Relaxed structures: Tl(0001) on Al2O3(0001) (corundum structure)

The metal film is strained to fit the substrate, and the learned potential PET-MAD placed it. DFT then relaxed the substrate's upper half and the film's two nearest planes, with the rest of the film rigid.

The substrate's slab alone (32 Al and 48 O atoms), relaxed in r2SCAN+rVV10:
80
Lattice="9.5042 0 0 -4.7521 8.2309 0 0 0 28.8377" pbc="T T F"
Al -0.002 2.741 5.5
Al 4.75 2.741 5.5
Al -2.378 6.857 5.5
Al 2.374 6.857 5.5
O 1.569 0.101 5.658
O 6.321 0.101 5.658
O 3.876 1.307 5.658
O 8.628 1.307 5.658
O 1.678 2.702 5.659
O 6.43 2.702 5.659
O -0.807 4.216 5.658
O 3.945 4.216 5.658
O 1.5 5.422 5.658
O 6.252 5.422 5.658
O -0.698 6.817 5.659
O 4.054 6.817 5.659
Al 2.375 4.114 6.536
Al 7.127 4.114 6.536
Al -0.002 8.229 6.536
Al 4.75 8.229 6.536
Al 2.375 1.37 6.803
Al 7.127 1.37 6.803
Al -0.001 5.486 6.803
Al 4.751 5.486 6.803
O 0.735 1.281 7.804
O 5.487 1.281 7.804
O -1.635 2.836 7.804
O 3.117 2.836 7.804
O 0.897 4.111 7.804
O 5.649 4.111 7.804
O -1.641 5.396 7.804
O 3.111 5.396 7.804
O -4.011 6.952 7.804
O 0.742 6.952 7.804
O -1.479 8.226 7.804
O 3.273 8.226 7.804
Al 0 2.744 8.661
Al 4.752 2.744 8.661
Al -2.376 6.859 8.661
Al 2.376 6.859 8.661
Al 0 -0.001 9.115
Al 4.752 -0.001 9.115
Al -2.376 4.115 9.115
Al 2.376 4.115 9.115
O -0.735 1.46 9.988
O 4.017 1.46 9.988
O 1.478 2.749 9.988
O 6.23 2.749 9.988
O -0.745 4.021 9.988
O 4.007 4.021 9.988
O -3.111 5.575 9.988
O 1.641 5.575 9.988
O -0.898 6.864 9.988
O 3.854 6.864 9.988
O -3.121 8.136 9.988
O 1.631 8.136 9.988
Al 2.375 1.371 10.989
Al 7.127 1.371 10.989
Al -0.001 5.486 10.989
Al 4.751 5.486 10.989
Al -0.001 2.743 11.26
Al 4.751 2.743 11.26
Al -2.377 6.858 11.26
Al 2.375 6.858 11.26
O 3.071 0.039 12.133
O 7.823 0.039 12.133
O 0.874 1.434 12.133
O 5.626 1.434 12.133
O 3.18 2.639 12.133
O 7.932 2.639 12.133
O 0.695 4.155 12.133
O 5.447 4.155 12.133
O -1.502 5.549 12.133
O 3.25 5.549 12.133
O 0.804 6.754 12.133
O 5.556 6.754 12.133
Al 2.375 4.114 12.281
Al 7.127 4.114 12.281
Al -0.001 8.23 12.281
Al 4.751 8.23 12.281

The strained film alone (28 Tl atoms), relaxed in r2SCAN+rVV10:
28
Lattice="9.5042 0 0 -4.7521 8.2309 0 0 0 28.8377" pbc="T T F"
Tl 5.496 0.625 14.754
Tl -0.614 1.801 14.754
Tl 2.78 2.976 14.755
Tl 6.174 4.152 14.754
Tl 0.065 5.328 14.754
Tl 3.459 6.504 14.754
Tl -2.651 7.68 14.755
Tl 7.533 0.234 17.393
Tl 1.423 1.41 17.393
Tl 4.817 2.585 17.393
Tl -1.293 3.761 17.393
Tl 2.102 4.937 17.393
Tl 5.496 6.113 17.393
Tl -0.614 7.289 17.393
Tl 5.495 0.626 19.916
Tl -0.614 1.802 19.916
Tl 2.78 2.978 19.916
Tl 6.174 4.154 19.916
Tl 0.065 5.33 19.916
Tl 3.459 6.505 19.916
Tl -2.651 7.681 19.916
Tl 7.532 0.234 22.674
Tl 1.422 1.41 22.674
Tl 4.817 2.586 22.674
Tl -1.293 3.762 22.674
Tl 2.101 4.938 22.674
Tl 5.495 6.113 22.674
Tl -0.614 7.289 22.674
